Relaxed structures from a DFT study of Cl substituting for Si at the (112)[1-10] symmetric tilt grain boundary in C11b MoSi2

They can include metastable forms and reference structures, such as a clean host or a free molecule. Learned potentials proposed many of the starting structures, and made any amorphous part.

A slab (ClMo56Si111), relaxed in r2SCAN with the first 20 atoms held:
168
Lattice="9.056 0 0 4.528 9.0347 0 0 0 40.27" pbc="T T F"
Si 5.659 2.78 17.809
Si 10.187 2.78 17.809
Si 5.659 7.297 17.809
Si 10.187 7.297 17.809
Si 3.395 4.061 18.023
Si 7.923 4.061 18.023
Si 7.923 8.578 18.023
Si 12.451 8.578 18.023
Mo 1.131 0.563 19.155
Mo 5.659 0.563 19.155
Mo 5.659 5.081 19.155
Mo 10.187 5.081 19.155
Si 3.395 4.065 20.284
Si 7.923 4.065 20.284
Si 7.923 8.582 20.284
Si 12.451 8.582 20.284
Si 5.659 2.782 20.499
Si 10.187 2.782 20.499
Si 5.659 7.3 20.499
Si 10.187 7.3 20.499
Si 3.395 2.139 6.498
Si 7.923 2.139 6.498
Si 3.395 6.656 6.498
Si 7.923 6.656 6.498
Mo 5.659 2.809 7.292
Mo 10.187 2.809 7.292
Mo 5.659 7.327 7.292
Mo 10.187 7.327 7.292
Si 3.395 3.993 7.931
Si 7.923 3.993 7.931
Si 7.923 8.511 7.931
Si 12.451 8.511 7.931
Si 1.131 0.597 8.425
Si 5.659 0.597 8.425
Si 5.659 5.115 8.425
Si 10.187 5.115 8.425
Mo 3.395 1.732 9.191
Mo 7.923 1.732 9.191
Mo 3.395 6.249 9.191
Mo 7.923 6.249 9.191
Si 5.659 2.846 9.805
Si 10.187 2.846 9.805
Si 5.659 7.364 9.805
Si 10.187 7.364 9.805
Si 3.395 3.994 10.47
Si 7.923 3.994 10.47
Si 7.923 8.511 10.47
Si 12.451 8.511 10.47
Mo 1.131 0.601 11.131
Mo 5.659 0.601 11.131
Mo 5.659 5.118 11.131
Mo 10.187 5.118 11.131
Si 3.395 1.725 11.763
Si 7.923 1.725 11.763
Si 3.395 6.242 11.763
Si 7.923 6.242 11.763
Si 5.659 2.868 12.448
Si 10.187 2.868 12.448
Si 5.659 7.385 12.448
Si 10.187 7.385 12.448
Mo 3.395 3.997 13.073
Mo 7.923 3.997 13.073
Mo 7.923 8.514 13.073
Mo 12.451 8.514 13.073
Si 1.131 0.598 13.729
Si 5.659 0.598 13.729
Si 5.659 5.115 13.729
Si 10.187 5.115 13.729
Si 3.395 1.743 14.412
Si 7.923 1.743 14.412
Si 3.395 6.26 14.412
Si 7.923 6.26 14.412
Mo 5.659 2.867 15.064
Mo 10.187 2.867 15.064
Mo 5.659 7.384 15.064
Mo 10.187 7.384 15.064
Si 3.395 4.001 15.598
Si 7.923 4.001 15.598
Si 7.923 8.519 15.598
Si 12.451 8.519 15.598
Si 1.131 0.605 16.402
Si 5.659 0.605 16.402
Si 5.659 5.122 16.402
Si 10.187 5.122 16.402
Mo 3.395 1.738 16.955
Mo 7.923 1.738 16.955
Mo 3.395 6.256 16.955
Mo 7.923 6.256 16.955
Mo 3.394 1.742 21.354
Mo 7.922 1.742 21.354
Mo 3.394 6.259 21.354
Mo 7.922 6.259 21.354
Si 1.13 0.606 21.904
Si 5.658 0.606 21.903
Si 5.658 5.124 21.904
Si 10.186 5.124 21.903
Si 3.394 4.004 22.709
Si 7.922 4.004 22.709
Si 7.922 8.521 22.709
Si 12.45 8.521 22.71
Mo 5.658 2.868 23.244
Mo 10.186 2.868 23.244
Mo 5.658 7.386 23.244
Mo 10.186 7.385 23.244
Si 3.394 1.747 23.897
Si 7.922 1.747 23.898
Si 3.394 6.265 23.897
Si 7.921 6.265 23.897
Si 1.129 0.6 24.574
Si 5.658 0.6 24.573
Si 5.658 5.117 24.574
Si 10.186 5.117 24.574
Mo 3.394 4 25.237
Mo 7.921 4 25.236
Mo 7.921 8.517 25.237
Mo 12.449 8.517 25.238
Si 5.658 2.877 25.862
Si 10.185 2.877 25.861
Si 5.657 7.394 25.862
Si 10.186 7.394 25.859
Si 3.394 1.731 26.545
Si 7.921 1.73 26.547
Si 3.394 6.247 26.548
Si 7.921 6.246 26.547
Mo 1.13 0.61 27.172
Mo 5.657 0.609 27.174
Mo 5.658 5.125 27.172
Mo 10.184 5.125 27.172
Si 3.394 4.005 27.841
Si 7.92 4.003 27.841
Si 7.921 8.519 27.836
Si 12.45 8.519 27.841
Si 5.657 2.855 28.505
Si 10.184 2.856 28.498
Si 5.659 7.374 28.514
Si 10.188 7.368 28.495
Mo 3.396 1.735 29.135
Mo 7.916 1.735 29.138
Mo 3.392 6.245 29.137
Mo 7.924 6.248 29.137
Si 1.122 0.617 29.796
Si 5.661 0.609 29.794
Si 5.655 5.122 29.787
Si 10.186 5.127 29.801
Si 3.39 3.982 30.473
Si 7.92 3.982 30.469
Si 7.921 8.502 30.456
Si 12.448 8.501 30.468
Mo 5.644 7.391 31.041
Mo 5.661 2.858 31.085
Mo 10.177 2.862 31.066
Mo 10.188 7.383 31.064
Si 3.378 1.733 31.836
Si 7.897 6.266 31.842
Si 7.935 1.714 31.875
Si 3.408 6.269 31.86
Si 1.144 0.541 32.316
Si 5.666 0.568 32.349
Si 5.654 5.136 32.333
Si 10.189 5.143 32.368
Mo 7.929 8.5 32.949
Mo 3.392 3.933 32.98
Mo 7.926 3.954 32.975
Mo 12.438 8.455 33.076
Si 10.182 3.211 33.73
Si 10.136 7.604 33.667
Si 5.667 3.274 33.766
Cl 13.266 8.516 35.244

A slab (ClMo56Si111), relaxed in r2SCAN with the first 20 atoms held:
168
Lattice="9.056 0 0 4.528 9.0347 0 0 0 40.27" pbc="T T F"
Si 5.659 2.78 17.809
Si 10.187 2.78 17.809
Si 5.659 7.297 17.809
Si 10.187 7.297 17.809
Si 3.395 4.061 18.023
Si 7.923 4.061 18.023
Si 7.923 8.578 18.023
Si 12.451 8.578 18.023
Mo 1.131 0.563 19.155
Mo 5.659 0.563 19.155
Mo 5.659 5.081 19.155
Mo 10.187 5.081 19.155
Si 3.395 4.065 20.284
Si 7.923 4.065 20.284
Si 7.923 8.582 20.284
Si 12.451 8.582 20.284
Si 5.659 2.782 20.499
Si 10.187 2.782 20.499
Si 5.659 7.3 20.499
Si 10.187 7.3 20.499
Si 3.394 2.138 6.499
Si 7.922 2.138 6.499
Si 3.394 6.657 6.498
Si 7.922 6.657 6.498
Mo 5.659 2.809 7.292
Mo 10.187 2.809 7.292
Mo 5.659 7.327 7.292
Mo 10.187 7.327 7.292
Si 3.395 3.993 7.931
Si 7.923 3.993 7.931
Si 7.923 8.511 7.931
Si 12.451 8.511 7.931
Si 1.131 0.597 8.425
Si 5.659 0.597 8.425
Si 5.659 5.115 8.425
Si 10.187 5.115 8.425
Mo 3.395 1.732 9.191
Mo 7.923 1.732 9.191
Mo 3.395 6.249 9.191
Mo 7.923 6.249 9.191
Si 5.659 2.846 9.805
Si 10.187 2.846 9.805
Si 5.659 7.363 9.805
Si 10.187 7.363 9.805
Si 3.395 3.994 10.47
Si 7.923 3.994 10.47
Si 7.923 8.511 10.47
Si 12.451 8.511 10.47
Mo 1.131 0.601 11.131
Mo 5.659 0.601 11.131
Mo 5.659 5.119 11.131
Mo 10.187 5.119 11.131
Si 3.395 1.725 11.763
Si 7.923 1.725 11.763
Si 3.395 6.242 11.763
Si 7.923 6.242 11.763
Si 5.659 2.868 12.448
Si 10.187 2.868 12.448
Si 5.659 7.385 12.448
Si 10.187 7.385 12.448
Mo 3.395 3.997 13.073
Mo 7.923 3.997 13.073
Mo 7.923 8.514 13.073
Mo 12.451 8.514 13.073
Si 1.131 0.598 13.729
Si 5.659 0.598 13.729
Si 5.659 5.115 13.729
Si 10.187 5.115 13.729
Si 3.395 1.743 14.412
Si 7.923 1.743 14.412
Si 3.395 6.26 14.412
Si 7.923 6.26 14.412
Mo 5.659 2.867 15.064
Mo 10.187 2.867 15.064
Mo 5.659 7.384 15.064
Mo 10.187 7.384 15.064
Si 3.395 4.001 15.598
Si 7.923 4.001 15.598
Si 7.923 8.519 15.598
Si 12.451 8.519 15.598
Si 1.131 0.605 16.402
Si 5.659 0.605 16.402
Si 5.659 5.122 16.402
Si 10.187 5.122 16.402
Mo 3.395 1.738 16.955
Mo 7.923 1.738 16.955
Mo 3.395 6.256 16.955
Mo 7.923 6.256 16.955
Mo 3.395 1.742 21.354
Mo 7.923 1.742 21.354
Mo 3.395 6.259 21.354
Mo 7.923 6.259 21.354
Si 1.131 0.606 21.904
Si 5.659 0.606 21.903
Si 5.659 5.124 21.904
Si 10.187 5.124 21.903
Si 3.395 4.004 22.709
Si 7.923 4.003 22.709
Si 7.923 8.521 22.709
Si 12.451 8.521 22.71
Mo 5.658 2.868 23.244
Mo 10.187 2.868 23.244
Mo 5.659 7.386 23.244
Mo 10.187 7.385 23.244
Si 3.395 1.747 23.897
Si 7.923 1.747 23.898
Si 3.395 6.264 23.897
Si 7.922 6.264 23.897
Si 1.13 0.6 24.574
Si 5.659 0.6 24.573
Si 5.659 5.117 24.574
Si 10.187 5.117 24.574
Mo 3.395 4 25.237
Mo 7.922 3.999 25.236
Mo 7.922 8.517 25.237
Mo 12.45 8.517 25.238
Si 5.659 2.877 25.862
Si 10.186 2.877 25.86
Si 5.658 7.394 25.862
Si 10.187 7.394 25.859
Si 3.395 1.73 26.545
Si 7.923 1.729 26.547
Si 3.395 6.247 26.548
Si 7.922 6.246 26.547
Mo 1.131 0.61 27.172
Mo 5.658 0.608 27.174
Mo 5.659 5.125 27.172
Mo 10.185 5.125 27.172
Si 3.395 4.005 27.841
Si 7.921 4.003 27.841
Si 7.922 8.519 27.836
Si 12.451 8.519 27.841
Si 5.659 2.854 28.505
Si 10.185 2.856 28.498
Si 5.66 7.373 28.514
Si 10.189 7.368 28.495
Mo 3.397 1.734 29.134
Mo 7.917 1.734 29.138
Mo 3.393 6.245 29.137
Mo 7.926 6.247 29.137
Si 1.123 0.617 29.795
Si 5.662 0.609 29.794
Si 5.656 5.122 29.787
Si 10.187 5.127 29.801
Si 3.391 3.982 30.473
Si 7.922 3.982 30.469
Si 7.922 8.502 30.456
Si 12.449 8.5 30.468
Mo 5.645 7.39 31.041
Mo 5.663 2.858 31.085
Mo 10.179 2.861 31.065
Mo 10.19 7.382 31.064
Si 3.38 1.733 31.836
Si 7.898 6.265 31.842
Si 7.936 1.714 31.875
Si 3.409 6.268 31.86
Si 1.145 0.54 32.316
Si 5.667 0.567 32.349
Si 5.655 5.135 32.333
Si 10.19 5.142 32.368
Mo 7.93 8.499 32.949
Mo 3.393 3.932 32.98
Mo 7.927 3.954 32.975
Mo 12.44 8.454 33.075
Si 10.183 3.21 33.73
Si 10.138 7.605 33.667
Si 5.668 3.273 33.765
Cl 13.278 8.498 35.241

A slab (ClMo56Si111), relaxed in r2SCAN with the first 20 atoms held:
168
Lattice="9.056 0 0 4.528 9.0347 0 0 0 40.27" pbc="T T F"
Si 5.659 2.78 17.809
Si 10.187 2.78 17.809
Si 5.659 7.297 17.809
Si 10.187 7.297 17.809
Si 3.395 4.061 18.023
Si 7.923 4.061 18.023
Si 7.923 8.578 18.023
Si 12.451 8.578 18.023
Mo 1.131 0.563 19.155
Mo 5.659 0.563 19.155
Mo 5.659 5.081 19.155
Mo 10.187 5.081 19.155
Si 3.395 4.065 20.284
Si 7.923 4.065 20.284
Si 7.923 8.582 20.284
Si 12.451 8.582 20.284
Si 5.659 2.782 20.499
Si 10.187 2.782 20.499
Si 5.659 7.3 20.499
Si 10.187 7.3 20.499
Cl 5.661 8.4 5.041
Si 3.389 2.152 6.493
Si 7.929 2.152 6.493
Si 3.356 6.53 6.572
Si 7.963 6.529 6.572
Mo 5.659 7.338 7.205
Mo 5.659 2.811 7.288
Mo 10.187 2.84 7.296
Mo 10.187 7.326 7.316
Si 3.403 4.011 7.919
Si 7.915 4.011 7.918
Si 7.936 8.486 7.917
Si 12.439 8.487 7.918
Si 1.132 0.594 8.418
Si 5.66 0.595 8.43
Si 5.66 5.128 8.396
Si 10.187 5.117 8.443
Mo 3.391 1.73 9.182
Mo 7.928 1.73 9.182
Mo 3.409 6.252 9.203
Mo 7.91 6.251 9.203
Si 5.659 2.853 9.797
Si 10.187 2.853 9.805
Si 5.66 7.365 9.801
Si 10.187 7.361 9.818
Si 3.4 3.994 10.469
Si 7.919 3.994 10.469
Si 7.923 8.513 10.465
Si 12.453 8.513 10.465
Mo 1.132 0.602 11.12
Mo 5.66 0.603 11.129
Mo 5.66 5.112 11.143
Mo 10.188 5.12 11.135
Si 3.395 1.725 11.759
Si 7.924 1.725 11.759
Si 3.399 6.24 11.768
Si 7.92 6.24 11.767
Si 5.659 2.87 12.447
Si 10.187 2.868 12.448
Si 5.659 7.386 12.444
Si 10.187 7.385 12.451
Mo 3.392 3.993 13.077
Mo 7.927 3.993 13.077
Mo 7.923 8.515 13.074
Mo 12.452 8.515 13.074
Si 1.131 0.596 13.729
Si 5.659 0.598 13.731
Si 5.659 5.115 13.726
Si 10.187 5.114 13.729
Si 3.395 1.744 14.411
Si 7.923 1.744 14.411
Si 3.396 6.26 14.413
Si 7.923 6.26 14.413
Mo 5.659 2.866 15.066
Mo 10.187 2.865 15.068
Mo 5.659 7.383 15.065
Mo 10.187 7.384 15.066
Si 3.395 4 15.598
Si 7.923 4 15.598
Si 7.923 8.519 15.598
Si 12.451 8.519 15.598
Si 1.131 0.605 16.402
Si 5.659 0.605 16.402
Si 5.659 5.122 16.402
Si 10.187 5.121 16.402
Mo 3.395 1.738 16.956
Mo 7.923 1.738 16.956
Mo 3.395 6.256 16.956
Mo 7.923 6.256 16.956
Mo 3.395 1.742 21.354
Mo 7.923 1.742 21.354
Mo 3.395 6.259 21.354
Mo 7.923 6.259 21.354
Si 1.131 0.606 21.904
Si 5.659 0.607 21.903
Si 5.659 5.124 21.903
Si 10.187 5.124 21.903
Si 3.395 4.004 22.709
Si 7.923 4.004 22.709
Si 7.923 8.521 22.709
Si 12.451 8.521 22.71
Mo 5.659 2.868 23.244
Mo 10.187 2.869 23.244
Mo 5.659 7.386 23.244
Mo 10.187 7.386 23.244
Si 3.395 1.748 23.897
Si 7.923 1.748 23.897
Si 3.395 6.265 23.897
Si 7.922 6.265 23.897
Si 1.131 0.6 24.575
Si 5.659 0.6 24.573
Si 5.659 5.118 24.573
Si 10.187 5.118 24.574
Mo 3.395 4.001 25.237
Mo 7.922 4.001 25.236
Mo 7.923 8.518 25.238
Mo 12.45 8.518 25.238
Si 5.658 2.878 25.861
Si 10.186 2.878 25.859
Si 5.658 7.395 25.864
Si 10.186 7.395 25.86
Si 3.394 1.731 26.545
Si 7.922 1.731 26.545
Si 3.395 6.247 26.547
Si 7.921 6.247 26.547
Mo 1.13 0.61 27.173
Mo 5.659 0.608 27.174
Mo 5.659 5.128 27.173
Mo 10.186 5.129 27.173
Si 3.395 4.004 27.84
Si 7.922 4.005 27.84
Si 7.92 8.52 27.839
Si 12.452 8.52 27.839
Si 5.658 2.856 28.502
Si 10.186 2.854 28.492
Si 5.658 7.376 28.517
Si 10.186 7.37 28.502
Mo 3.399 1.734 29.132
Mo 7.918 1.734 29.132
Mo 3.392 6.249 29.14
Mo 7.925 6.25 29.14
Si 1.13 0.618 29.818
Si 5.659 0.606 29.789
Si 5.659 5.123 29.788
Si 10.187 5.127 29.8
Si 3.394 3.983 30.468
Si 7.923 3.983 30.468
Si 7.921 8.499 30.465
Si 12.453 8.5 30.465
Mo 5.659 2.866 31.077
Mo 10.187 2.865 31.052
Mo 5.659 7.391 31.051
Mo 10.187 7.375 31.076
Si 3.363 1.725 31.836
Si 7.953 1.725 31.835
Si 3.406 6.258 31.847
Si 7.911 6.258 31.846
Si 5.659 0.595 32.315
Si 5.658 5.136 32.335
Si 1.131 0.55 32.41
Si 10.187 5.11 32.367
Mo 3.386 3.93 32.973
Mo 7.931 3.93 32.973
Mo 7.941 8.494 32.958
Mo 12.432 8.495 32.958
Si 10.186 3.086 33.668
Si 10.186 7.756 33.742
Si 5.658 3.281 33.766
